Relaxed structures: amorphous SiO2/HfO2 with an oxide layer of 75% Li and 25% Ag

Each slab has the added oxide between SiO2 below and HfO2 above. Learned potentials melted, quenched and relaxed it. DFT then relaxed only its middle, for up to 12 steps.

A slab (Ag2Hf24Li6O100Si24), relaxed in r2SCAN:
156
Lattice="10.5 0 0 0 10.5 0 0 0 28" pbc="T T F"
O 6.117 7.909 5.42
O 3.55 8.438 5.358
O 8.722 7.001 5.591
O 0.806 8.001 5.552
O 2.307 5.9 5.799
O 5.354 0.035 6.017
Si 2.321 7.546 5.98
Si 4.986 8.916 6.045
O 6.654 5.325 6.06
Si 7.18 6.887 6.15
O 6.625 2.439 6.422
Si 10.06 7.42 6.457
Si 6.469 0.862 6.942
O 7.717 10.283 6.886
O 0.992 3.598 6.993
Si 6.401 3.985 7.003
Si 1.484 5.181 7.048
O 0.138 6.085 7.217
O 9.618 8.591 7.508
O 4.889 4.062 7.572
O 7.299 7.582 7.636
O 2.421 7.739 7.595
O 4.834 8.659 7.651
Si 8.091 9.01 7.873
O 7.447 4.266 8.202
Si 1.266 2.675 8.328
O 2.571 5.163 8.274
O 0.709 1.144 8.44
Si 3.432 8.661 8.445
O 2.777 10.134 8.438
O 2.889 2.609 8.519
Li 9.479 4.733 8.456
O 6.251 1.048 8.567
Si 3.678 4.028 8.639
Si 1.602 0.158 9.44
O 0.444 3.594 9.415
O 7.859 9.538 9.354
Si 7.175 4.718 9.804
Si 6.871 0.234 9.874
O 3.551 8.084 9.913
O 8.671 5.428 10.046
O 4.103 4.178 10.145
O 6.184 5.981 10.167
O 0.639 9.55 10.175
O 2.398 0.959 10.588
O 6.88 3.421 10.585
O 5.644 10.039 10.647
O 7.786 1.031 10.923
Si 0.393 3.702 11.058
Li 5.177 3.134 11.211
O 9.61 7.556 11.328
O 9.594 2.891 11.445
Li 3.058 4.779 11.524
O 0.279 5.251 11.478
Si 9.319 5.971 11.461
Si 3.234 7.886 11.48
Si 0.331 8.625 11.515
O 1.823 3.265 11.648
Si 5.598 6.32 11.65
O 3.955 6.457 11.794
O 1.675 7.749 11.762
Si 2.5 1.784 11.982
Si 8.401 1.993 12.062
O 6.177 7.789 12.062
Si 5.551 9.321 12.122
O 3.936 9.065 12.322
O 3.967 2.061 12.567
O 5.881 5.089 12.664
O 8.417 5.431 12.698
O 0.012 9.446 12.845
O 1.438 1.088 12.939
O 7.335 2.844 12.969
O 9.191 1.099 13.161
O 6.217 10.281 13.182
Li 5.647 1.528 13.433
Si 7.223 4.461 13.384
Si 0.117 0.405 13.586
Ag 3.396 2.365 14.777
Ag 7.423 9.718 14.803
O 7.147 4.471 14.943
O 0.256 0.541 15.132
O 0.002 4.022 15.158
Li 9.638 2.378 15.428
Li 9.124 5.325 15.467
O 5.205 2.324 16.627
O 2.431 2.464 16.661
O 7.735 2.271 16.828
O 5.154 5.896 16.788
O 10.284 6.095 16.78
O 7.64 9.341 16.826
Hf 0.914 4.171 16.859
O 2.305 5.877 16.865
O 7.644 5.983 16.913
O 10.351 9.208 16.911
O 2.35 9.293 16.879
O 5.173 9.384 16.861
Hf 6.394 4.151 17.035
O 10.489 2.26 17.075
Hf 0.951 0.464 17.151
Hf 6.283 0.652 17.282
Hf 1.053 7.596 17.335
Hf 6.24 7.59 17.295
Hf 3.643 2.428 18.314
Hf 3.682 5.784 18.337
Hf 9.001 2.36 18.421
O 4.875 4.068 18.45
Hf 8.979 5.901 18.418
Hf 8.973 9.309 18.422
Hf 3.699 9.387 18.366
O 10.056 4.189 18.464
O 4.813 0.687 18.621
O 10.055 0.506 18.666
O 4.801 7.594 18.654
O 2.297 0.644 18.759
O 2.351 4.074 18.814
O 7.535 4.101 18.763
O 10.116 7.598 18.815
O 7.534 0.586 18.852
O 2.333 7.601 18.877
O 7.525 7.663 18.86
O 3.444 2.365 20.515
O 8.693 2.363 20.514
O 3.445 5.854 20.514
O 8.694 5.86 20.513
O 3.447 9.355 20.509
O 8.7 9.357 20.513
O 0.914 2.358 20.704
O 6.165 2.36 20.708
O 0.915 5.857 20.705
O 6.166 5.857 20.71
O 0.92 9.358 20.712
O 6.17 9.356 20.702
Hf 2.031 0.609 20.994
Hf 7.283 0.61 20.99
Hf 2.035 4.109 20.996
Hf 7.284 4.109 20.996
Hf 2.034 7.607 20.992
Hf 7.286 7.607 20.995
Hf 4.697 2.358 22.101
Hf 9.945 2.358 22.098
Hf 4.697 5.856 22.101
Hf 9.948 5.857 22.099
Hf 4.699 9.355 22.093
Hf 9.947 9.357 22.101
O 0.591 0.609 22.523
O 3.4 0.61 22.465
O 5.841 0.605 22.515
O 8.648 0.612 22.466
O 0.595 4.105 22.522
O 3.401 4.115 22.474
O 5.845 4.104 22.525
O 8.652 4.115 22.471
O 0.596 7.605 22.521
O 3.404 7.608 22.464
O 5.846 7.609 22.522
O 8.654 7.61 22.471

A slab (Ag2Hf24Li6O100Si24), relaxed in r2SCAN:
156
Lattice="10.5 0 0 0 10.5 0 0 0 28" pbc="T T F"
O 10.174 3.996 5.469
O 0.719 6.55 5.537
O 10.313 9.225 5.63
O 7.575 3.194 5.771
O 2.319 4.42 5.847
O 6.128 1.006 5.947
O 9.475 1.37 5.86
O 4.923 3.544 6.122
Si 0.816 5 6.101
Si 9.132 2.937 6.177
Si 0.765 8.012 6.24
O 2.261 8.677 6.301
Si 6.217 2.586 6.448
O 4.152 6.164 6.39
Si 10.264 0.127 6.514
O 5.412 8.695 6.524
Si 3.755 4.588 6.62
O 3.888 0.28 6.7
O 1.303 0.606 6.73
Si 5.433 10.312 6.841
Si 2.505 10.096 7.103
Si 4.936 7.294 7.266
O 0.504 5.069 7.699
O 6.242 6.45 7.713
O 9.269 3.171 7.781
O 0.287 7.834 7.785
O 9.679 10.195 7.977
O 6.409 2.52 8.073
O 8.171 8.088 8.134
O 3.454 4.271 8.184
O 6.099 10.469 8.324
Si 9.619 8.668 8.535
Si 9.75 4.507 8.567
O 4.032 7.667 8.57
O 8.523 5.543 8.693
Si 7.463 6.754 8.706
O 2.544 9.824 8.695
Li 1.594 3.661 8.882
Si 6.594 1.3 9.134
O 2.584 2.24 9.488
Si 3.011 8.445 9.544
Si 3.923 3.062 9.619
O 5.134 1.882 9.887
Li 3.31 0.617 10.026
O -0.001 4.345 9.971
O 7.789 1.054 10.106
O 9.839 8.665 10.108
O 7.026 7.015 10.227
O 1.972 7.513 10.228
Li 1.065 5.987 10.645
O 3.981 9.315 10.58
O 4.04 3.929 11.027
Si 8.2 1.246 11.703
Ag 0.445 2.764 11.714
Si 9.723 9.082 11.657
Si 7.15 7.324 11.808
O 9.364 0.125 11.892
O 8.729 2.697 11.951
Li 8.526 4.457 12.122
Si 4.44 8.953 12.089
O 8.515 8.144 12.223
O 5.88 8.25 12.177
O 2.456 2.364 12.448
O 0.669 8.895 12.353
O 6.931 0.784 12.6
Si 3.725 3.323 12.553
O 7.237 5.934 12.607
O 3.311 7.944 12.647
O 1.041 6.371 12.834
O 4.466 10.369 12.856
Si 1.743 7.879 13.028
O 4.964 2.449 13.188
Si 5.553 0.949 13.442
O 3.4 4.62 13.541
Ag 1.506 1.109 13.796
O 9.401 4.883 13.794
Si 0.134 5.85 14.111
Hf 7.585 5.816 14.636
O 1.806 8.163 14.605
O 9.924 7.1 14.885
O 6.517 7.522 14.907
O 5.849 0.458 14.959
O 0.31 10.482 15.03
Si 2.881 4.709 15.076
O 1.202 4.973 15.098
Li 7.342 9.325 15.149
O 6.184 4.663 15.202
O 3.387 3.457 15.927
Hf 0.402 8.597 15.916
O 3.578 5.944 16.037
Hf 5.075 7.629 16.253
O 8.647 5.431 16.421
O 3.853 9.313 16.428
O 8.968 9.492 16.406
O 8.776 2.438 16.534
Hf 10.202 0.919 16.689
Hf 5.219 0.383 16.948
O 5.78 2.329 16.914
Hf 10.202 4.06 16.876
Hf 5.135 4.21 16.874
O 0.888 2.456 16.994
O 6.309 9.05 17.036
O 5.965 6.297 17.404
O 1.55 7.646 17.352
O 0.96 10.065 17.514
O 0.961 5.015 17.965
Hf 7.533 2.379 18.149
Hf 2.587 6.002 18.144
Hf 2.674 9.325 18.113
Hf 7.97 9.46 18.137
Li 2.48 2.639 18.21
Hf 7.753 5.787 18.184
O 3.787 0.547 18.441
O 6.639 0.556 18.385
O 6.564 4.124 18.399
O 9.133 0.682 18.549
O 3.789 4.372 18.492
O 9.071 4.089 18.599
O 3.841 7.646 18.589
O 8.7 7.603 18.577
O 2.624 2.414 20.244
O 7.875 2.417 20.249
O 2.616 5.9 20.247
O 7.866 5.901 20.249
O 2.623 9.404 20.246
O 7.875 9.404 20.247
O 5.15 2.41 20.441
O 10.399 2.406 20.439
O 5.142 5.909 20.448
O 10.393 5.903 20.443
O 5.145 9.405 20.442
O 10.399 9.401 20.435
Hf 4.034 0.659 20.73
Hf 9.285 0.653 20.729
Hf 4.029 4.157 20.734
Hf 9.275 4.153 20.735
Hf 4.029 7.656 20.734
Hf 9.28 7.652 20.731
Hf 1.366 2.405 21.827
Hf 6.617 2.409 21.831
Hf 1.361 5.901 21.831
Hf 6.612 5.906 21.834
Hf 1.365 9.401 21.827
Hf 6.615 9.406 21.829
O 2.657 0.657 22.195
O 7.908 0.658 22.196
O 2.653 4.155 22.205
O 7.902 4.157 22.21
O 2.653 7.654 22.202
O 7.905 7.654 22.2
O 0.218 0.651 22.254
O 5.468 0.657 22.257
O 0.211 4.153 22.261
O 5.462 4.157 22.263
O 0.214 7.654 22.259
O 5.464 7.661 22.264

A slab (Ag2Hf24Li6O100Si24), relaxed in r2SCAN:
156
Lattice="10.5 0 0 0 10.5 0 0 0 28" pbc="T T F"
O 3.506 0.895 5.383
O 6.03 0.002 5.511
O 0.724 1.404 5.534
O 8.492 1.073 5.612
O 3.828 8.836 5.823
Si 4.524 10.298 6.047
Si 2.151 1.126 6.266
Si 9.848 1.529 6.391
O 7.426 4.479 6.44
O 1.508 7.546 6.384
Si 7.138 0.727 6.457
O 4.62 3.964 6.496
O 1.972 4.996 6.593
O 9.909 5.659 6.674
O 9.697 3.078 6.798
Si 2.565 8.672 6.867
O 6.497 2.115 7.027
O 1.912 10.171 6.988
Si 6.124 3.7 7.099
Si 8.919 4.444 7.146
Si 0.924 6.165 7.058
O 2.488 2.455 7.162
Si 3.104 3.962 7.163
O 7.571 10.186 7.64
O 4.598 0.019 7.685
O 9.974 0.565 7.704
O 3.237 8.404 8.341
Si 8.942 10.105 8.522
O 6.092 4.233 8.642
O 3.309 4.565 8.628
O 0.801 6.593 8.627
O 8.658 4.427 8.764
O 9.435 8.549 8.757
Si 4.135 9.627 8.97
O 5.502 8.856 9.409
Si 0.215 7.856 9.515
O 8.603 0.35 9.918
O 6.261 1.757 9.994
O 2.577 2.314 9.997
Si 6.017 3.373 10.026
O 1.192 9.077 9.994
Si 3.078 3.811 10.082
Si 8.643 4.509 10.384
O 3.493 10.107 10.379
Li 0.912 1.73 10.611
O 7.702 8.143 10.644
O 4.619 3.743 10.75
O 10.078 3.926 10.779
Si 6.23 8.755 10.829
Si 7.402 0.908 10.894
O 7.316 3.732 10.908
O 10.207 7.295 10.921
O 2.088 4.659 11.064
Li 3.833 1.502 11.175
Si 2.18 9.496 11.227
O 8.271 5.78 11.314
O 6.398 10.242 11.421
Si 8.734 7.302 11.575
O 1.741 0.378 11.947
Si 0.756 4.191 11.893
O 5.389 7.957 11.929
O 8.124 1.46 12.193
O 2.351 8.264 12.254
O 0.889 2.661 12.438
Li 7.044 5.044 12.911
O 0.308 5.222 13.01
Si 1.916 1.588 13.148
O 3.385 2.307 13.051
O 3.497 5.934 13.13
O 8.657 7.761 13.086
Ag 8.514 10.036 13.295
Li 7.305 2.394 13.418
Si 5.537 7.889 13.55
Si 2.875 7.36 13.553
O 6.021 3.593 13.821
O 6.082 6.421 13.909
Hf 3.998 4.146 13.978
O 4.09 8.294 14.158
O 6.544 8.856 14.371
O 1.474 0.948 14.496
O 8.149 5.111 14.489
O 1.905 7.212 14.841
O 2.244 4.277 14.907
Hf 0.623 5.464 14.967
Hf 7.809 7.124 14.968
O 9.771 7.005 15.395
Hf 6.804 4.221 15.638
Li 1.795 10.172 15.641
Li 5.146 9.629 15.686
O 4.73 4.282 15.87
Ag 2.041 2.366 16.324
O 7.866 2.73 16.418
O 10.395 4.296 16.375
O 6.983 6.03 16.621
O 8.05 8.546 16.588
O 3.426 9.662 16.561
O 0.662 9.249 16.846
O 10.404 1.636 16.96
Hf 2.635 7.807 17.095
O 1.019 6.504 17.346
Hf 9.86 7.739 17.254
O 3.788 6.302 17.438
O 5.748 0.032 17.514
Si 8.991 2.243 17.475
O 4.028 2.238 17.644
Hf 4 4.3 17.832
Hf 3.783 0.338 18.198
Hf 0.298 4.788 18.232
Hf 7.347 9.662 18.151
Hf 0.235 0.102 18.294
O 8.572 0.851 18.262
O 9.072 6.184 18.429
O 1.936 0.912 18.634
O 2.105 3.977 18.622
O 5.869 4.419 18.561
Hf 7.041 6.113 18.632
O 9.293 3.359 18.672
O 6.187 8.017 18.722
O 2.42 8.668 18.812
O 9.349 8.947 18.816
O 0.495 4.768 20.38
O 3.98 4.769 20.38
O 7.485 4.768 20.376
O 0.494 10.019 20.384
O 3.989 10.017 20.388
O 7.493 10.018 20.389
O 0.495 2.242 20.582
O 3.992 2.241 20.581
O 7.496 2.243 20.578
O 0.488 7.493 20.575
O 3.988 7.492 20.581
O 7.489 7.492 20.572
Hf 2.243 3.359 20.868
Hf 5.742 3.358 20.862
Hf 9.246 3.357 20.865
Hf 2.238 8.61 20.868
Hf 5.74 8.61 20.872
Hf 9.24 8.61 20.868
Hf 0.494 0.77 21.972
Hf 3.994 0.772 21.971
Hf 7.495 0.775 21.971
Hf 0.488 6.024 21.965
Hf 3.986 6.02 21.965
Hf 7.487 6.022 21.961
O 2.239 4.73 22.342
O 5.735 4.729 22.331
O 9.239 4.731 22.332
O 2.241 9.979 22.343
O 5.743 9.979 22.345
O 9.247 9.979 22.341
O 2.245 1.921 22.398
O 5.746 1.922 22.391
O 9.244 1.922 22.398
O 2.235 7.172 22.395
O 5.74 7.169 22.393
O 9.236 7.172 22.392

A slab (Ag2Hf24Li6O100Si24), relaxed in r2SCAN:
156
Lattice="10.5 0 0 0 10.5 0 0 0 28" pbc="T T F"
O 4.682 3.587 5.397
O 3.889 1.062 5.482
O 7.399 4.626 5.509
O 5.248 6.187 5.475
O 4.439 8.883 5.572
O 2.062 2.992 5.834
O 0.279 1.008 5.914
Si 5.783 4.693 5.893
Si 3.622 2.554 6.121
O 9.86 3.636 6.086
O 9.553 6.292 6.244
O 8.658 9.953 6.17
Si 5.192 7.603 6.27
Si 4.602 10.347 6.279
O 6.201 0.14 6.446
Si 0.587 2.57 6.406
Si 8.778 4.847 6.41
O 6.732 8.081 6.547
O 0.325 8.695 6.681
Si 10.162 10.208 6.711
Si 7.301 9.563 6.949
Si 10.303 7.266 7.335
O 5.727 4.439 7.485
O 4.367 7.405 7.64
O 3.867 2.398 7.74
O 4.069 10.345 7.824
O 0.714 2.523 8.022
O 8.222 4.952 7.956
O 1.017 6.368 7.951
O 10.142 0.188 8.266
Si 6.739 4.906 8.643
O 9.318 7.638 8.579
O 7.586 9.566 8.552
Si 4.22 1.172 8.766
Si 10.347 1.604 9.033
O 5.84 1.422 9.133
Si 4.479 6.776 9.113
O 8.762 2.097 9.169
O 3.293 5.658 9.178
O 5.977 6.174 9.329
Si 1.694 5.883 9.356
Si 8.515 8.733 9.558
Si 7.195 2.137 9.76
O 6.816 3.736 9.795
O 3.33 1.135 10.071
O 1.164 4.629 10.223
O 4.06 7.89 10.231
O 0.724 1.291 10.342
O 1.451 7.211 10.31
O 7.779 7.771 10.62
O 9.126 9.905 10.572
Si 2.074 0.671 10.976
O 9.297 5.331 10.966
Si 2.652 8.044 11.041
O 2.11 9.549 11.057
O 7.387 1.451 11.216
Li 9.969 7.039 11.166
Si 0.094 4.62 11.503
Si 8.337 0.249 11.79
Ag 7.324 5.13 12.103
O 10.46 3.224 12.242
Si 7.708 7.986 12.273
O 2.292 1.186 12.466
O 2.84 7.351 12.496
O 7.404 9.595 12.462
O 0.741 5.681 12.714
O 9.227 7.632 12.755
O 9.254 0.856 12.946
O 6.523 7.196 12.987
Si 2.095 6.249 13.455
Ag 5.011 8.662 13.643
Hf 9.357 2.81 13.886
O 3.063 5.088 13.944
Si 2.297 0.67 13.995
O 8.802 4.758 14
Li 9.713 9.726 13.951
O 3.305 9.904 14.288
Hf 9.724 6.427 14.544
O 0.917 10.385 14.494
O 5.088 2.339 14.594
O 1.351 7.163 14.641
O 2.403 2.037 14.872
O 7.778 2.091 15.061
O 8.868 8.155 15.136
O 6.395 10.381 15.129
Si 6.253 1.499 15.297
Hf 3.75 3.714 15.307
O 0.003 2.861 15.397
Hf 1.914 8.999 15.677
Hf 7.29 8.808 16.037
O 5.156 4.802 16.095
O 9.973 5.879 16.454
O 5.994 7.516 16.515
O 2.406 0.213 16.719
Hf 1.185 1.914 16.706
O 2.629 5.453 16.677
O 9.893 0.793 16.873
O 6.202 1.704 16.931
Hf 4.426 6.413 16.992
Li 1.087 6.725 17.149
O 3.285 8.237 17.08
O 3.156 2.921 17.189
Hf 8.178 1.9 17.279
O 0.651 8.714 17.264
Li 4.576 1.758 17.727
O 8.101 8.996 17.785
O 8.256 3.663 17.927
O 0.736 3.381 18.061
Hf 9.646 5.048 18.265
Hf 2.449 4.445 18.419
Hf 2.846 9.808 18.448
Hf 9.831 9.895 18.353
Li 6.741 4.709 18.655
O 4.372 5.699 18.798
O 1.121 0.437 18.888
O 4.348 0.397 18.856
O 8.296 0.804 18.894
O 1.029 5.865 18.868
O 8.115 6.077 18.925
Li 6.866 8.4 19.162
O 2.791 4.564 20.521
O 6.29 4.563 20.52
O 9.785 4.565 20.523
O 2.8 9.814 20.517
O 6.302 9.813 20.522
O 9.796 9.816 20.518
O 2.793 1.843 20.711
O 6.294 1.842 20.718
O 9.793 1.846 20.715
O 2.794 7.092 20.715
O 6.296 7.093 20.717
O 9.795 7.093 20.716
Hf 1.043 0.73 20.997
Hf 4.543 0.729 21.001
Hf 8.044 0.729 21.004
Hf 1.043 5.979 21.004
Hf 4.544 5.979 21.002
Hf 8.043 5.978 21.005
Hf 2.791 3.314 22.104
Hf 6.29 3.317 22.106
Hf 9.79 3.315 22.108
Hf 2.797 8.567 22.103
Hf 6.299 8.566 22.107
Hf 9.797 8.566 22.104
O 1.043 2.168 22.528
O 4.538 2.171 22.527
O 8.042 2.168 22.532
O 1.036 4.611 22.477
O 4.539 4.614 22.478
O 8.034 4.611 22.481
O 1.048 7.42 22.531
O 4.546 7.423 22.527
O 8.048 7.419 22.532
O 1.046 9.862 22.47
O 4.548 9.865 22.478
O 8.05 9.862 22.48

A slab (Ag2Hf24Li6O100Si24), relaxed in r2SCAN:
156
Lattice="10.5 0 0 0 10.5 0 0 0 28" pbc="T T F"
O 6.951 3.549 5.32
O 6.337 0.711 5.39
O 8.089 6.135 5.646
O 4.456 2.57 5.691
O 9.718 8.455 5.703
Si 6.037 2.273 5.832
O 7.079 8.586 5.872
O 1.895 8.942 5.854
O 0.237 0.528 5.997
Si 8.378 7.651 6.238
O 2.039 2.406 6.327
Si 7.242 4.876 6.293
Si 0.393 9.435 6.296
Si 6.135 9.835 6.312
O 3.613 6.975 6.382
O 4.548 9.423 6.362
O 5.799 5.492 6.686
Si 3.227 8.515 6.71
O 9.952 2.892 6.818
Si 0.662 1.818 6.903
Si 3.451 2.865 6.947
O 3.433 4.455 7.229
Si 4.321 5.8 7.252
O 6.229 2.314 7.429
O 8.01 4.345 7.637
O 8.595 7.397 7.825
O 6.647 10.227 7.809
O 0.296 9.447 7.909
Si 8.977 3.139 8.101
O 10.272 5.241 8.117
O 2.76 8.645 8.284
Si 6.831 1.205 8.43
O 3.767 2.085 8.364
O 0.946 1.65 8.514
O 8.358 1.677 8.532
Li 1.44 5.361 8.726
O 4.397 6.359 8.749
Si 9.594 6.504 8.773
Si 1.286 8.733 8.971
O 0.512 7.299 9.148
O 5.315 3.985 9.46
Si 4.722 2.474 9.642
O 9.698 3.309 9.608
O 5.936 1.403 9.776
Si 0.536 2.424 9.871
Si 4.917 5.453 10.027
O 8.761 6.294 10.168
O 1.577 9.622 10.24
O 1.622 3.634 10.258
O 6.084 6.223 10.775
O 0.326 1.38 11.05
O 3.853 2.512 11.014
O 3.654 5.156 11.082
Li 9.581 4.615 11.195
Si 2.835 3.731 11.366
Si 7.638 6.192 11.406
Si 0.884 10.389 11.523
O 10.184 9.44 11.942
O 7.956 4.793 12.069
Ag 8.209 10.377 12.165
O 2.189 0.21 12.395
O 7.749 7.47 12.378
Ag 0.092 7.484 12.765
O 2.287 3.663 12.866
Li 4.255 6.27 12.864
O 5.544 9.32 12.888
O 0.175 5.321 13.064
Hf 3.597 9.508 13.088
O 3.166 7.676 13.395
Li 8.755 4.665 13.702
Si 1.04 4.252 13.856
Hf 6.851 8.324 13.99
O 10.469 0.409 14.218
O 10.454 3.067 14.199
O 5.488 6.652 14.213
O 7.749 10.086 14.361
O 5.002 4.148 14.718
O 3.404 9.78 14.968
Si 0.259 1.729 15.1
O 7.588 5.703 15.142
O 1.895 4.438 15.222
O 8.945 7.882 15.176
Si 5.867 5.416 15.361
Hf 3.773 7.732 15.55
O 1.818 1.741 15.586
Hf 3.506 3.099 15.588
Hf 9.296 10.007 15.568
O 2.088 6.919 15.945
Si 8.735 6.519 16.02
O 6.141 8.5 16.015
O 4.191 1.444 16.39
O 9.762 1.442 16.357
O 10.003 5.555 16.398
O 4.853 6.212 16.457
O 0.632 9.354 16.55
O 6.347 4.498 16.839
Hf 2.512 10.445 16.781
O 6.697 1.769 17.163
Hf 1.771 5.479 17.227
O 3.394 4.032 17.299
O 3.562 8.812 17.252
O 8.272 6.86 17.58
O 8.547 9.486 17.56
Si 6.939 3.235 17.66
Hf 6.724 8.54 17.838
Hf 4.941 1.325 18.311
O 8.354 3.577 18.322
Hf 4.771 5.319 18.327
Hf 10.29 8.783 18.286
Li 9.861 1.617 18.378
O 0.63 4.088 18.388
O 3.139 0.609 18.493
Hf 9.522 5.17 18.465
O 3.083 6.287 18.502
O 0.441 6.845 18.713
O 5.965 10.18 18.797
O 5.729 3.356 18.866
O 5.938 6.932 18.858
O 0.604 10.389 18.912
Li 3.448 8.209 19.009
O 4.648 1.64 20.502
O 9.899 1.639 20.495
O 4.649 5.139 20.502
O 9.899 5.14 20.496
O 4.65 8.639 20.501
O 9.9 8.639 20.497
O 1.927 1.635 20.697
O 7.175 1.635 20.697
O 1.927 5.135 20.695
O 7.176 5.136 20.696
O 1.928 8.635 20.693
O 7.177 8.634 20.697
Hf 0.814 3.385 20.98
Hf 6.063 3.385 20.986
Hf 0.814 6.885 20.979
Hf 6.063 6.885 20.986
Hf 0.815 10.385 20.981
Hf 6.064 10.384 20.986
Hf 3.4 1.633 22.086
Hf 8.652 1.634 22.081
Hf 3.399 5.134 22.086
Hf 8.651 5.135 22.082
Hf 3.399 8.633 22.084
Hf 8.652 8.633 22.083
O 2.254 3.385 22.508
O 4.695 3.386 22.46
O 7.506 3.385 22.508
O 9.946 3.386 22.452
O 2.254 6.884 22.507
O 4.695 6.888 22.459
O 7.506 6.884 22.51
O 9.947 6.887 22.454
O 2.255 10.384 22.508
O 4.695 10.386 22.458
O 7.507 10.384 22.509
O 9.946 10.388 22.453

A slab (Ag2Hf24Li6O100Si24), relaxed in r2SCAN:
156
Lattice="10.5 0 0 0 10.5 0 0 0 28" pbc="T T F"
O 7.549 8.555 5.332
O 9.002 6.321 5.513
O 10.416 8.448 5.468
O 5.518 10.246 5.676
O 6.22 2.295 5.863
Si 8.935 7.883 5.873
O 3.552 1.296 5.973
O 8.865 1.651 6.056
O 2.024 6.709 6.125
O 2.268 9.375 6.085
O 0.997 1.225 6.201
O 8.237 4.099 6.323
O 0.493 4.634 6.271
Si 5.123 1.172 6.353
Si 1.264 8.144 6.372
Si 6.49 9.203 6.41
Si 9.44 5.14 6.541
Si 2.34 0.419 6.607
Si 7.66 2.62 6.575
Si 10.136 1.412 7.026
Si 1.809 5.321 6.992
O 3.163 4.462 7.294
O 5.609 8.139 7.266
O 8.773 8.165 7.481
O 7.305 10.165 7.459
O 9.89 0.076 7.905
O 0.75 8.021 7.921
O 5.156 1.197 7.991
O 9.471 5.821 8.019
O 10.246 2.674 8.055
O 2.434 0.303 8.217
O 7.465 2.416 8.179
Si 8.641 9.618 8.183
O 1.423 5.681 8.545
O 5.323 3.706 8.691
Si 4.047 4.688 8.686
O 4.529 6.225 8.697
Si 0.167 6.698 8.717
Si 5.025 7.752 8.742
Si 6.013 2.256 8.888
O 3.753 8.69 9.158
Si 2.775 9.95 9.576
Si 10.304 2.695 9.698
O 6.23 7.974 9.819
O 8.51 9.351 9.779
O 1.414 2.801 9.943
Li 10.353 10.373 10.025
O 3.367 4.483 10.13
O 9.647 4.107 10.181
O 1.407 9.463 10.215
O 10.337 6.711 10.297
O 6.166 1.851 10.403
O 9.739 1.482 10.535
O 3.479 0.448 10.689
Si 7.293 8.755 10.745
Si 2.232 3.724 10.959
Si 10.225 5.267 11.123
O 6.619 10.007 11.487
O 1.208 4.807 11.652
Si 6.325 1.058 11.785
O 7.907 7.801 11.869
Ag 0.798 8.58 11.97
Si 3.449 1.21 12.126
O 2.916 2.745 12.053
O 9.185 5.533 12.307
Li 9.653 1.517 12.42
O 7.524 1.734 12.622
O 4.982 1.225 12.652
Si 8.676 6.927 12.997
O 2.606 0.482 13.286
O 10.053 7.679 13.459
O 0.041 0.477 13.943
O 9.355 2.868 14.011
Si 7.756 2.49 14.05
O 7.841 6.552 14.297
Si 1.518 10.458 14.364
O 6.976 3.816 14.45
O 1.828 8.876 14.536
Hf 0.754 7.163 15.059
O 7.734 1.34 15.236
O 10.349 5.335 15.425
Hf 8.385 5.005 15.509
O 2.344 6.081 15.541
Hf 9.976 1.687 15.598
Ag 3.835 8.447 15.593
Li 4.17 5.405 15.772
O 1.604 0.646 15.863
Li 3.117 1.825 16.364
O 4.828 1.034 16.516
O 8.562 3.232 16.643
O 3.141 3.685 16.725
O 0.498 3.006 16.819
O 4.965 6.956 16.802
O 0.141 7.664 16.786
Hf 1.519 4.809 16.926
O 9.747 0.244 17.006
Hf 6.649 1.94 17.008
O 5.824 3.797 17.133
O 8.159 5.991 17.22
Li 6.509 8.502 17.546
Li 6.328 5.651 17.561
O 6.736 10.484 17.738
O 2.859 9.073 17.935
Hf 1.287 10.471 17.941
Hf 4.509 0.112 18.3
O 2.768 1.196 18.297
Hf 9.488 7.141 18.33
Hf 9.58 3.201 18.428
Hf 4.298 3.752 18.404
O 2.688 5.56 18.395
Hf 3.916 7.209 18.466
O 8.081 8.459 18.496
Hf 8.58 10.406 18.631
O 8.012 1.923 18.671
O 10.462 5.155 18.652
O 5.294 1.953 18.943
O 0.168 1.609 18.996
O 5.226 5.461 19.014
O 5.235 8.739 18.973
O 0.113 9.028 18.969
O 4.138 0.067 20.583
O 9.389 0.066 20.575
O 4.133 3.57 20.585
O 9.385 3.574 20.575
O 4.135 7.067 20.585
O 9.386 7.066 20.575
O 1.416 0.063 20.774
O 6.663 0.065 20.776
O 1.413 3.562 20.777
O 6.66 3.566 20.78
O 1.413 7.062 20.779
O 6.662 7.065 20.781
Hf 0.303 1.811 21.059
Hf 5.55 1.814 21.069
Hf 0.3 5.312 21.062
Hf 5.548 5.316 21.07
Hf 0.303 8.811 21.06
Hf 5.551 8.816 21.068
Hf 2.885 0.061 22.166
Hf 8.139 0.063 22.161
Hf 2.884 3.561 22.169
Hf 8.138 3.565 22.163
Hf 2.885 7.061 22.169
Hf 8.139 7.063 22.164
O 4.181 1.815 22.54
O 9.433 1.817 22.529
O 4.179 5.316 22.543
O 9.431 5.317 22.536
O 4.181 8.814 22.54
O 9.433 8.814 22.531
O 1.739 1.81 22.59
O 6.994 1.814 22.59
O 1.738 5.31 22.592
O 6.991 5.315 22.593
O 1.739 8.813 22.591
O 6.993 8.816 22.591
